Relaxed structures: P-62m Pd2Si(10-10) on P4mm BaTiO3(110)

4 cells of Pd2Si(10-10) on 4 of BaTiO3(110), with [0001] along [1-11]; the film is strained by +4.3% and −3.5% in the plane and −0.1% along its normal. The learned potential PET-MAD placed the film on the substrate, for up to three pairs of terminations. DFT then relaxed up to 6 Å on each side of the interface, with the rest of the substrate held and the rest of the film rigid, and the same atoms of each slab alone.

The strained slab of P-62m Pd2Si(10-10) alone (72 Pd and 36 Si atoms), relaxed in r2SCAN+rVV10:
108
Lattice="4.0379 5.6231 0 -12.1137 5.6231 0 0 0 28.8" pbc="T T F"
Pd -5.953 3.985 6.841
Pd 3.145 5.384 6.829
Pd -3.986 6.846 6.84
Pd 1.061 2.623 6.855
Si -1.237 2.143 7.117
Si 0.846 5.056 7.111
Si -6.284 6.373 7.109
Si -4.209 9.269 7.116
Pd -3.067 3.699 7.294
Pd -10.07 5.205 7.305
Pd -0.975 6.63 7.297
Pd -8.113 7.942 7.287
Pd -0.694 4.069 8.713
Si -2.659 5.695 8.677
Pd -5.745 8.279 8.738
Si -7.698 9.899 8.719
Si -4.675 2.879 8.807
Si -9.732 7.11 8.776
Pd -2.704 1.259 8.915
Pd -7.746 5.479 8.884
Pd 0.05 1.153 8.981
Pd 2.07 3.988 8.982
Pd -4.989 5.378 8.975
Pd -2.981 8.198 8.981
Pd -2.947 3.757 10.277
Pd -10.055 5.095 10.284
Pd -0.988 6.481 10.284
Pd -8.009 7.95 10.28
Si -1.113 2.265 10.731
Si 0.88 5.041 10.735
Si -6.162 6.477 10.729
Si -4.165 9.256 10.734
Pd 1.496 2.191 11.11
Pd -5.55 3.574 11.123
Pd 3.509 5.003 11.123
Pd -3.583 6.439 11.107
Pd -3.139 1.59 12.223
Pd -1.12 4.401 12.223
Pd -8.187 5.807 12.223
Pd -6.168 8.619 12.223
Si -3.664 4.277 12.565
Si -10.73 5.683 12.565
Si -1.645 7.089 12.565
Si -8.711 8.495 12.565
Pd -0.461 1.6 12.932
Pd 1.559 4.412 12.932
Pd -5.508 5.818 12.932
Pd -3.489 8.629 12.932
Pd -5.202 3.291 14.418
Pd -2.47 3.25 14.42
Si -0.116 3.548 14.419
Pd -9.537 4.656 14.42
Si -7.182 4.954 14.419
Pd -3.183 6.103 14.418
Pd -0.451 6.062 14.42
Si 1.903 6.36 14.419
Pd -10.25 7.509 14.418
Pd -7.518 7.468 14.42
Si -5.163 7.765 14.419
Pd -8.231 10.32 14.418
Pd -0.459 1.598 15.905
Pd 1.56 4.409 15.905
Pd -5.507 5.815 15.905
Pd -3.488 8.627 15.905
Si -3.664 4.277 16.275
Si -10.731 5.683 16.275
Si -1.645 7.089 16.275
Si -8.712 8.495 16.275
Pd -3.137 1.589 16.616
Pd -1.118 4.4 16.616
Pd -8.184 5.806 16.616
Pd -6.166 8.618 16.616
Pd 1.459 2.231 17.733
Pd -5.607 3.637 17.733
Pd 3.478 5.043 17.733
Pd -3.588 6.449 17.733
Si -1.119 2.241 18.117
Si 0.9 5.052 18.117
Si -6.166 6.458 18.117
Si -4.147 9.27 18.117
Pd -2.982 3.707 18.528
Pd -10.049 5.112 18.528
Pd -0.963 6.518 18.528
Pd -8.03 7.924 18.528
Pd 0.074 1.136 19.869
Pd 2.093 3.948 19.869
Pd -4.973 5.354 19.869
Pd -2.954 8.165 19.869
Pd -0.69 4.057 20.016
Pd -7.756 5.462 20.016
Pd 1.329 6.868 20.016
Pd -5.737 8.274 20.016
Si -4.654 2.863 20.07
Si -2.635 5.675 20.07
Si -9.701 7.08 20.07
Si -7.682 9.892 20.07
Pd -3.028 3.757 21.538
Pd -10.094 5.163 21.538
Pd -1.009 6.569 21.538
Pd -8.075 7.975 21.538
Si -1.199 2.172 21.732
Si 0.82 4.984 21.732
Si -6.247 6.39 21.732
Si -4.228 9.201 21.732
Pd 1.101 2.587 22.003
Pd -5.965 3.993 22.003
Pd 3.12 5.399 22.003
Pd -3.946 6.805 22.003

The interface (28 Ba, 84 O, 72 Pd, 36 Si and 28 Ti atoms), relaxed in r2SCAN+rVV10:
248
Lattice="4.0379 5.6231 0 -12.1137 5.6231 0 0 0 50.4" pbc="T T F"
O -2.065 1.396 7.211
O -10.14 7.019 7.211
O -6.102 7.019 7.211
O -2.065 7.019 7.211
Ba -8.078 5.618 8.232
Ba -4.04 5.618 8.232
Ba -0.002 5.618 8.232
Ba -8.078 11.241 8.232
O -4.111 2.929 8.394
O -0.073 2.929 8.394
O -8.149 8.552 8.394
O -4.111 8.552 8.394
Ti -1.979 2.592 8.475
Ti -10.055 8.215 8.475
Ti -6.017 8.215 8.475
Ti -1.979 8.215 8.475
O -6.12 4.353 9.718
O -2.082 4.353 9.718
O 1.956 4.353 9.718
O -6.12 9.976 9.718
O -2.053 1.456 9.882
O -10.129 7.079 9.882
O -6.091 7.079 9.882
O -2.053 7.079 9.882
Ba -4.022 2.79 11.231
Ba 0.016 2.79 11.231
Ti -10.01 5.542 11.188
Ti -5.972 5.542 11.188
Ti -1.935 5.542 11.188
Ti 2.103 5.542 11.188
O -8.167 5.612 11.186
O -4.129 5.612 11.186
O -0.091 5.612 11.186
O 3.947 5.612 11.186
Ba -8.06 8.413 11.231
Ba -4.022 8.413 11.231
O -2.063 1.406 12.614
O -6.101 4.217 12.614
O -2.063 4.217 12.614
O 1.974 4.217 12.614
O -10.139 7.029 12.614
O -6.101 7.029 12.614
O -2.063 7.029 12.614
O -6.101 9.841 12.614
Ti -5.989 2.812 14.019
O -4.123 2.812 14.019
Ti -1.951 2.812 14.019
O -0.085 2.812 14.019
Ba -12.101 5.623 14.019
Ba -8.063 5.623 14.019
Ba -4.025 5.623 14.019
Ba 0.013 5.623 14.019
Ti -10.026 8.435 14.019
O -8.161 8.435 14.019
Ti -5.989 8.435 14.019
O -4.123 8.435 14.019
O -2.063 1.406 15.425
O -6.101 4.217 15.425
O -2.063 4.217 15.425
O 1.974 4.217 15.425
O -10.139 7.029 15.425
O -6.101 7.029 15.425
O -2.063 7.029 15.425
O -6.101 9.841 15.425
Ba -4.025 2.812 16.831
Ba 0.013 2.812 16.831
Ti -10.026 5.623 16.831
O -8.161 5.623 16.831
Ti -5.989 5.623 16.831
O -4.123 5.623 16.831
Ti -1.951 5.623 16.831
O -0.085 5.623 16.831
Ti 2.087 5.623 16.831
O 3.953 5.623 16.831
Ba -8.063 8.435 16.831
Ba -4.025 8.435 16.831
O -2.063 1.406 18.237
O -6.101 4.217 18.237
O -2.063 4.217 18.237
O 1.974 4.217 18.237
O -10.139 7.029 18.237
O -6.101 7.029 18.237
O -2.063 7.029 18.237
O -6.101 9.841 18.237
Ti -5.989 2.812 19.643
O -4.123 2.812 19.643
Ti -1.951 2.812 19.643
O -0.085 2.812 19.643
Ba -12.101 5.623 19.643
Ba -8.063 5.623 19.643
Ba -4.025 5.623 19.643
Ba 0.013 5.623 19.643
Ti -10.026 8.435 19.643
O -8.161 8.435 19.643
Ti -5.989 8.435 19.643
O -4.123 8.435 19.643
O -2.074 1.436 21.05
O -6.089 4.234 21.095
O -2.068 4.238 21.095
O 1.981 4.226 21.093
O -10.139 7.04 21.053
O -2.071 7.042 21.061
O -6.104 7.051 21.066
O -6.092 9.86 21.103
Ba -4.026 2.821 22.433
Ba 0.015 2.821 22.448
Ti -5.973 5.602 22.436
Ti -1.96 5.615 22.422
Ti -10.019 5.662 22.446
Ba -4.019 8.47 22.417
O -0.117 5.641 22.485
Ti 2.096 5.58 22.479
O -8.158 5.662 22.484
O -4.122 5.66 22.477
O 3.952 5.659 22.494
Ba -8.07 8.477 22.455
O -2.107 1.478 23.83
O -10.108 7.135 23.809
O -2.082 7.097 23.832
O 1.946 4.365 23.944
O -6.078 7.146 23.858
O -2.104 4.309 23.983
O -6.102 4.383 23.958
O -6.119 9.993 23.991
Ti -1.989 2.736 25.139
Ti -5.945 8.453 25.109
O -0.151 2.85 25.206
O -4.122 2.899 25.214
Ti -1.949 8.347 25.172
O -4.116 8.598 25.197
Ba -0.079 5.591 25.338
Ba -8.013 5.733 25.321
Ti -10.023 8.324 25.279
O -8.134 8.561 25.318
Ba -0.016 0.04 25.437
Ba -4.034 5.686 25.381
O -10.133 7.057 26.492
O -2.141 1.355 26.552
O -6.045 7.233 26.614
O -2.116 7.205 26.556
Pd -2.772 4.352 28.027
Pd -9.698 5.554 28.016
Pd -7.781 8.852 28.033
Pd 1.66 4.078 28.099
Si 1.663 6.427 28.101
Pd -0.578 7.727 28.088
Si -0.623 3.62 28.33
Si -5.835 7.218 28.267
Si -7.777 4.279 28.433
Pd -3.403 7.25 28.547
Pd -5.444 4.838 28.572
Pd -0.14 0.243 28.933
Pd -7.708 6.571 29.793
Pd -5.653 9.143 29.763
Pd -2.596 2.295 29.879
Pd -0.897 5.46 29.924
Si -10.175 6.606 30.148
Si -3.27 5.086 30.194
Si -8.266 9.295 30.218
Si -1.07 7.942 30.307
Pd 0.131 2.624 30.361
Pd -7.026 3.713 30.619
Pd 1.922 5.126 30.618
Pd -5.018 6.609 30.651
Si -1.562 1.522 31.986
Pd -1.998 4.004 32.033
Pd -9.073 5.406 31.996
Pd -11.783 5.566 31.982
Pd -9.777 8.264 32.039
Pd -4.712 4.114 32.059
Si 0.32 4.362 32.105
Si -6.728 5.748 32.054
Pd -2.648 6.872 32.11
Pd 0.101 6.881 32.118
Pd -7.048 8.292 32.055
Si -4.688 8.542 32.095
Pd 0.043 2.376 33.54
Pd -7.023 3.782 33.54
Pd 2.062 5.188 33.54
Pd -5.004 6.593 33.54
Si -3.162 5.056 33.91
Si -10.228 6.462 33.91
Si -1.143 7.867 33.91
Si -8.209 9.273 33.91
Pd -2.635 2.367 34.251
Pd -0.616 5.179 34.251
Pd -7.682 6.585 34.251
Pd -5.663 9.396 34.251
Pd -0.113 0.26 35.452
Pd 1.906 3.071 35.452
Pd -5.16 4.477 35.452
Pd -3.142 7.288 35.452
Si -0.638 2.947 35.794
Si -7.704 4.353 35.794
Si 1.381 5.758 35.794
Si -5.685 7.164 35.794
Pd -2.482 4.488 36.162
Pd -9.548 5.894 36.162
Pd -0.463 7.299 36.162
Pd -7.529 8.705 36.162
Pd 0.556 1.92 37.649
Pd -2.176 1.961 37.647
Pd -6.511 3.326 37.649
Si -4.156 3.624 37.648
Pd 2.575 4.732 37.649
Pd -0.157 4.773 37.647
Pd -4.492 6.137 37.649
Pd -7.224 6.178 37.647
Si -2.137 6.435 37.648
Si -9.204 7.841 37.648
Pd -5.205 8.99 37.647
Si -7.185 10.653 37.648
Pd -2.485 4.483 39.138
Pd -9.551 5.889 39.138
Pd -0.466 7.295 39.138
Pd -7.532 8.7 39.138
Si -0.609 2.958 39.481
Si -7.675 4.364 39.481
Si 1.41 5.77 39.481
Si -5.656 7.176 39.481
Pd -0.119 0.267 39.808
Pd 1.9 3.079 39.808
Pd -5.166 4.484 39.808
Pd -3.147 7.296 39.808
Pd -2.569 2.287 40.973
Pd -0.55 5.098 40.973
Pd -7.617 6.504 40.973
Pd -5.598 9.316 40.973
Si -3.061 5.025 41.405
Si -10.128 6.431 41.405
Si -1.042 7.837 41.405
Si -8.109 9.243 41.405
Pd 0.085 2.33 41.73
Pd -6.982 3.736 41.73
Pd 2.104 5.142 41.73
Pd -4.963 6.548 41.73
Pd -4.59 4.02 42.931
Pd -11.656 5.426 42.931
Pd -2.571 6.832 42.931
Pd -9.637 8.238 42.931
Si -1.534 1.437 43.172
Pd -1.825 3.868 43.211
Si 0.485 4.249 43.172
Pd -8.891 5.274 43.211
Si -6.581 5.655 43.172
Pd 0.194 6.68 43.211
Pd -6.872 8.085 43.211
Si -4.562 8.466 43.172

The strained slab of P-62m Pd2Si(10-10) alone (72 Pd and 36 Si atoms), relaxed in r2SCAN+rVV10:
108
Lattice="4.0379 5.6231 0 -12.1137 5.6231 0 0 0 28.8" pbc="T T F"
Pd -2.536 4.925 6.845
Pd -9.465 6.146 6.812
Pd -7.626 8.411 6.763
Pd -0.708 7.193 6.854
Si -7.731 4.59 7.247
Si 1.189 5.792 7.245
Si -5.77 7.031 7.189
Pd 1.779 3.442 7.292
Si -0.659 3.536 7.276
Pd -3.471 7.791 7.279
Pd -5.268 4.533 7.419
Pd -8.094 11.176 7.66
Pd -2.558 2.367 8.447
Pd -5.661 9.366 8.532
Pd -7.697 6.603 8.832
Pd -0.782 5.349 8.923
Si -8.294 9.153 8.9
Si -3.275 4.909 9.025
Si -10.277 6.385 8.982
Si -1.127 7.977 8.97
Pd 0.084 2.436 9.302
Pd 1.99 5.218 9.444
Pd -4.953 6.599 9.396
Pd -7.015 3.826 9.456
Si -1.584 1.536 10.812
Pd -9.747 8.31 10.844
Pd -2.018 3.953 10.878
Pd -4.715 4.176 10.937
Si 0.335 4.381 10.92
Pd -9.084 5.41 10.874
Pd -11.779 5.575 10.91
Si -6.715 5.813 10.914
Pd -2.64 6.894 10.895
Pd 0.101 7.036 10.861
Pd -7.018 8.38 10.852
Si -4.664 8.554 10.856
Pd 0.039 2.412 12.357
Pd -7.028 3.818 12.357
Pd 2.058 5.223 12.357
Pd -5.009 6.629 12.357
Si -3.166 5.092 12.727
Si -10.233 6.497 12.727
Si -1.147 7.903 12.727
Si -8.214 9.309 12.727
Pd -2.639 2.403 13.068
Pd -0.62 5.215 13.068
Pd -7.686 6.62 13.068
Pd -5.668 9.432 13.068
Pd -0.117 0.295 14.268
Pd 1.902 3.107 14.268
Pd -5.165 4.512 14.268
Pd -3.146 7.324 14.268
Si -0.642 2.983 14.61
Si -7.708 4.388 14.61
Si 1.377 5.794 14.61
Si -5.689 7.2 14.61
Pd -2.486 4.523 14.978
Pd -9.552 5.929 14.978
Pd -0.467 7.335 14.978
Pd -7.534 8.741 14.978
Pd -2.181 1.997 16.464
Pd 0.551 1.956 16.466
Pd -6.515 3.362 16.466
Si -4.161 3.659 16.465
Pd -0.162 4.808 16.464
Pd 2.57 4.767 16.466
Pd -7.228 6.214 16.464
Pd -4.496 6.173 16.466
Si -2.142 6.471 16.465
Si -9.208 7.877 16.465
Pd -5.209 9.026 16.464
Si -7.189 10.688 16.465
Pd -2.489 4.519 17.955
Pd -9.555 5.925 17.955
Pd -0.47 7.33 17.955
Pd -7.536 8.736 17.955
Si -0.613 2.994 18.298
Si -7.679 4.4 18.298
Si 1.406 5.806 18.298
Si -5.66 7.211 18.298
Pd -0.123 0.303 18.625
Pd 1.896 3.114 18.625
Pd -5.171 4.52 18.625
Pd -3.152 7.332 18.625
Pd -2.574 2.323 19.79
Pd -0.555 5.134 19.79
Pd -7.621 6.54 19.79
Pd -5.602 9.351 19.79
Si -3.066 5.061 20.222
Si -10.132 6.467 20.222
Si -1.047 7.873 20.222
Si -8.113 9.279 20.222
Pd 0.08 2.366 20.547
Pd -6.986 3.772 20.547
Pd 2.099 5.178 20.547
Pd -4.967 6.584 20.547
Pd -4.594 4.056 21.748
Pd -11.661 5.462 21.748
Pd -2.575 6.867 21.748
Pd -9.642 8.273 21.748
Si -1.538 1.473 21.989
Pd -1.829 3.904 22.028
Si 0.481 4.285 21.989
Pd -8.895 5.31 22.028
Si -6.586 5.691 21.989
Pd 0.19 6.715 22.028
Pd -6.876 8.121 22.028
Si -4.567 8.502 21.989

The interface (28 Ba, 84 O, 72 Pd, 36 Si and 28 Ti atoms), relaxed in r2SCAN+rVV10:
248
Lattice="4.0379 5.6231 0 -12.1137 5.6231 0 0 0 50.4" pbc="T T F"
O -2.065 1.396 7.066
O -10.14 7.019 7.066
O -6.102 7.019 7.066
O -2.065 7.019 7.066
Ba -8.078 5.618 8.087
Ba -4.04 5.618 8.087
Ba -0.002 5.618 8.087
Ba -8.078 11.241 8.087
O -4.111 2.929 8.249
O -0.073 2.929 8.249
O -8.149 8.552 8.249
O -4.111 8.552 8.249
Ti -1.979 2.592 8.33
Ti -10.055 8.215 8.33
Ti -6.017 8.215 8.33
Ti -1.979 8.215 8.33
O -6.12 4.353 9.573
O -2.082 4.353 9.573
O 1.956 4.353 9.573
O -6.12 9.976 9.573
O -2.053 1.456 9.737
O -10.129 7.079 9.737
O -6.091 7.079 9.737
O -2.053 7.079 9.737
Ti -10.01 5.542 11.043
Ti -5.972 5.542 11.043
Ti -1.935 5.542 11.043
Ti 2.103 5.542 11.043
O -8.167 5.612 11.041
O -4.129 5.612 11.041
O -0.091 5.612 11.041
O 3.947 5.612 11.041
Ba -4.022 2.79 11.086
Ba 0.016 2.79 11.086
Ba -8.06 8.413 11.086
Ba -4.022 8.413 11.086
O -2.063 1.406 12.469
O -6.101 4.217 12.469
O -2.063 4.217 12.469
O 1.974 4.217 12.469
O -10.139 7.029 12.469
O -6.101 7.029 12.469
O -2.063 7.029 12.469
O -6.101 9.841 12.469
Ti -5.989 2.812 13.874
O -4.123 2.812 13.874
Ti -1.951 2.812 13.874
O -0.085 2.812 13.874
Ba -12.101 5.623 13.874
Ba -8.063 5.623 13.874
Ba -4.025 5.623 13.874
Ba 0.013 5.623 13.874
Ti -10.026 8.435 13.874
O -8.161 8.435 13.874
Ti -5.989 8.435 13.874
O -4.123 8.435 13.874
O -2.063 1.406 15.28
O -6.101 4.217 15.28
O -2.063 4.217 15.28
O 1.974 4.217 15.28
O -10.139 7.029 15.28
O -6.101 7.029 15.28
O -2.063 7.029 15.28
O -6.101 9.841 15.28
Ba -4.025 2.812 16.686
Ba 0.013 2.812 16.686
Ti -10.026 5.623 16.686
O -8.161 5.623 16.686
Ti -5.989 5.623 16.686
O -4.123 5.623 16.686
Ti -1.951 5.623 16.686
O -0.085 5.623 16.686
Ti 2.087 5.623 16.686
O 3.953 5.623 16.686
Ba -8.063 8.435 16.686
Ba -4.025 8.435 16.686
O -2.063 1.406 18.092
O -6.101 4.217 18.092
O -2.063 4.217 18.092
O 1.974 4.217 18.092
O -10.139 7.029 18.092
O -6.101 7.029 18.092
O -2.063 7.029 18.092
O -6.101 9.841 18.092
Ti -5.989 2.812 19.497
O -4.123 2.812 19.497
Ti -1.951 2.812 19.497
O -0.085 2.812 19.497
Ba -12.101 5.623 19.497
Ba -8.063 5.623 19.497
Ba -4.025 5.623 19.497
Ba 0.013 5.623 19.497
Ti -10.026 8.435 19.497
O -8.161 8.435 19.497
Ti -5.989 8.435 19.497
O -4.123 8.435 19.497
O -2.065 1.426 20.921
O -6.105 4.216 20.948
O 1.987 4.23 20.947
O -10.146 7.037 20.917
O -2.068 7.035 20.897
O -6.12 7.055 20.91
O -2.056 4.233 20.961
O -6.111 9.856 20.957
Ba -4.044 2.844 22.291
Ba 0.028 2.844 22.256
Ti -10.04 5.615 22.283
O -8.2 5.636 22.343
Ti -5.999 5.557 22.329
Ti 2.105 5.588 22.297
Ti -1.948 5.676 22.299
O -0.09 5.663 22.35
O 3.959 5.659 22.337
Ba -8.072 8.44 22.289
Ba -4.044 8.44 22.313
O -4.146 5.643 22.353
O -2.087 7.141 23.622
O -2.038 1.486 23.72
O -10.14 7.092 23.684
O -6.156 7.082 23.703
O -6.174 4.358 23.798
O 1.982 4.378 23.798
O -2.094 4.398 23.867
O -6.159 9.925 23.87
Ti -1.911 2.836 24.897
O -0.074 2.983 25.004
Ti -10.033 8.33 25.036
Ti -6.07 8.325 24.991
O -4.138 2.908 25.056
Ti -1.944 8.286 25.128
O -8.163 8.546 25.122
O -4.237 8.458 25.125
Ba 0.067 5.724 25.226
Ba 0.004 0.053 25.264
Ba -8.165 5.582 25.255
Ba -4.092 5.628 25.29
O -2.018 6.906 26.243
O -10.237 7.171 26.375
O -2.022 1.921 26.545
O -6.272 7.006 26.454
Pd 0.895 2.781 28.048
Pd -6.327 4.005 28.047
Si -6.238 6.431 28.02
Si -1.428 2.081 28.08
Pd 2.81 5.242 28.281
Pd -8.493 8.27 28.338
Pd -1.351 6.655 28.434
Pd -3.984 7.025 28.439
Si -4.598 9.477 28.365
Pd -3.613 4.018 28.536
Si 0.515 5.133 28.475
Pd -10.542 5.308 28.594
Pd -1.124 3.936 29.56
Pd -8.01 5.836 29.551
Pd -6.135 8.252 29.642
Pd -3.01 1.513 29.726
Si -5.107 2.86 29.983
Si -9.941 7.288 29.957
Si -2.851 5.644 30.073
Si -8.003 9.824 30.058
Pd -0.266 1.314 30.278
Pd -5.399 5.523 30.386
Pd 1.433 4.326 30.613
Pd -3.573 8.778 30.578
Pd -9.854 4.838 31.543
Pd -2.886 3.58 31.617
Pd -0.821 6.192 31.55
Pd -7.945 7.763 31.625
Si -0.438 3.459 31.926
Si -7.339 5.164 31.899
Si 1.746 6.476 31.942
Si -5.418 7.791 31.927
Pd -5.531 3.414 32.295
Pd -3.512 6.338 32.267
Pd -10.598 7.639 32.277
Pd -8.539 10.518 32.275
Pd -3.521 1.81 33.778
Pd -0.789 1.769 33.776
Si -3.856 4.324 33.778
Pd -1.502 4.622 33.778
Pd 1.23 4.581 33.776
Si -10.923 5.73 33.778
Pd -8.568 6.028 33.778
Pd -5.836 5.987 33.776
Si -1.837 7.136 33.778
Si -8.904 8.541 33.778
Pd -6.549 8.839 33.778
Pd -3.817 8.798 33.776
Pd -5.532 3.463 35.264
Pd -3.513 6.274 35.264
Pd -10.58 7.68 35.264
Pd -8.561 10.492 35.264
Si -0.308 3.595 35.633
Si -7.375 5.001 35.633
Si 1.711 6.406 35.633
Si -5.356 7.812 35.633
Pd -2.854 3.472 35.975
Pd -9.921 4.878 35.975
Pd -0.835 6.283 35.975
Pd -7.902 7.689 35.975
Pd -0.329 1.362 37.175
Pd 1.69 4.174 37.175
Pd -5.376 5.58 37.175
Pd -3.357 8.391 37.175
Si -4.851 2.892 37.517
Si -2.833 5.704 37.517
Si -9.899 7.109 37.517
Si -7.88 9.921 37.517
Pd -0.988 4.163 37.885
Pd -8.055 5.569 37.885
Pd 1.031 6.974 37.885
Pd -6.036 8.38 37.885
Si -1.322 2.202 39.349
Si 0.697 5.013 39.349
Si -6.37 6.419 39.349
Si -4.351 9.231 39.349
Pd 1.035 2.513 39.364
Pd -6.031 3.919 39.364
Pd -3.306 3.864 39.368
Pd -10.373 5.27 39.368
Pd 3.054 5.324 39.364
Pd -4.012 6.73 39.364
Pd -1.287 6.676 39.368
Pd -8.354 8.081 39.368
Pd -0.986 4.139 40.824
Pd -8.053 5.545 40.824
Pd 1.033 6.951 40.824
Pd -6.034 8.357 40.824
Si -4.787 2.897 41.191
Si -2.768 5.709 41.191
Si -9.834 7.115 41.191
Si -7.816 9.926 41.191
Pd -0.28 1.372 41.558
Pd 1.739 4.183 41.558
Pd -5.327 5.589 41.558
Pd -3.308 8.401 41.558
Pd -2.497 3.059 42.912
Pd -9.563 4.465 42.912
Pd -0.478 5.87 42.912
Pd -7.544 7.276 42.912
Si -0.127 3.458 43.03
Si -7.194 4.863 43.03
Si 1.892 6.269 43.03
Si -5.175 7.675 43.03
Pd -5.305 3.376 43.362
Pd -3.286 6.188 43.362
Pd -10.352 7.594 43.362
Pd -8.333 10.405 43.362

The strained slab of P-62m Pd2Si(10-10) alone (72 Pd and 36 Si atoms), relaxed in r2SCAN+rVV10:
108
Lattice="4.0379 5.6231 0 -12.1137 5.6231 0 0 0 28.8" pbc="T T F"
Pd 0.812 2.692 6.813
Pd -6.27 4.054 6.826
Pd 2.826 5.479 6.821
Pd -4.216 6.928 6.835
Si -1.506 2.31 6.907
Si 0.509 5.127 6.897
Si -6.532 6.507 6.883
Si -4.554 9.37 6.923
Pd -1.453 6.707 7.141
Pd -8.527 8.12 7.119
Pd -3.489 3.896 7.166
Pd -10.553 5.317 7.181
Pd -1.085 4.201 8.342
Pd -8.143 5.64 8.344
Pd 0.937 7.007 8.344
Pd -6.146 8.396 8.327
Si -10.071 7.171 8.647
Si -5.047 2.907 8.657
Si -3.007 5.736 8.651
Si -8.073 9.932 8.65
Pd -0.449 1.456 9.055
Pd 1.553 4.271 9.074
Pd -5.492 5.662 9.051
Pd -3.521 8.533 9.102
Pd -2.929 3.505 10.241
Pd -9.984 4.888 10.24
Pd -0.922 6.332 10.234
Pd -7.988 7.745 10.241
Si -0.398 3.588 10.582
Si -7.451 5.021 10.581
Si 1.629 6.415 10.581
Si -5.451 7.81 10.577
Pd 1.469 2.064 10.93
Pd -5.593 3.481 10.931
Pd 3.493 4.891 10.926
Pd -3.579 6.291 10.927
Pd -3.58 1.817 12.421
Pd -0.848 1.777 12.418
Si -3.915 4.331 12.42
Pd -1.561 4.629 12.421
Pd 1.171 4.588 12.418
Si -10.982 5.737 12.42
Pd -8.627 6.035 12.421
Pd -5.895 5.994 12.418
Si -1.896 7.143 12.42
Si -8.963 8.549 12.42
Pd -6.608 8.846 12.421
Pd -3.876 8.805 12.418
Pd 1.476 2.064 13.906
Pd -5.591 3.47 13.906
Pd 3.494 4.876 13.906
Pd -3.572 6.282 13.906
Si -0.367 3.602 14.276
Si -7.433 5.008 14.276
Si 1.652 6.414 14.276
Si -5.414 7.819 14.276
Pd -2.913 3.479 14.617
Pd -9.979 4.885 14.617
Pd -0.894 6.291 14.617
Pd -7.96 7.696 14.617
Pd -0.387 1.369 15.818
Pd 1.632 4.181 15.818
Pd -5.435 5.587 15.818
Pd -3.416 8.398 15.818
Si -4.91 2.899 16.16
Si -2.891 5.711 16.16
Si -9.958 7.117 16.16
Si -7.939 9.928 16.16
Pd -1.047 4.17 16.528
Pd -8.113 5.576 16.528
Pd 0.972 6.982 16.528
Pd -6.095 8.387 16.528
Si -1.381 2.209 17.992
Pd 0.977 2.52 18.006
Pd -6.09 3.926 18.006
Pd -3.365 3.871 18.01
Si 0.638 5.02 17.992
Pd -10.431 5.277 18.01
Pd 2.996 5.332 18.006
Si -6.428 6.426 17.992
Pd -4.071 6.737 18.006
Pd -1.346 6.683 18.01
Pd -8.412 8.089 18.01
Si -4.409 9.238 17.992
Pd -1.045 4.146 19.466
Pd -8.111 5.552 19.466
Pd 0.974 6.958 19.466
Pd -6.092 8.364 19.466
Si -4.846 2.905 19.834
Si -2.827 5.716 19.834
Si -9.893 7.122 19.834
Si -7.874 9.934 19.834
Pd -0.338 1.379 20.201
Pd 1.681 4.191 20.201
Pd -5.386 5.596 20.201
Pd -3.367 8.408 20.201
Pd -2.555 3.066 21.555
Pd -9.622 4.472 21.555
Pd -0.536 5.877 21.555
Pd -7.603 7.283 21.555
Si -0.186 3.465 21.672
Si -7.252 4.87 21.672
Si 1.833 6.276 21.672
Si -5.234 7.682 21.672
Pd -5.364 3.384 22.005
Pd -3.345 6.195 22.005
Pd -10.411 7.601 22.005
Pd -8.392 10.412 22.005
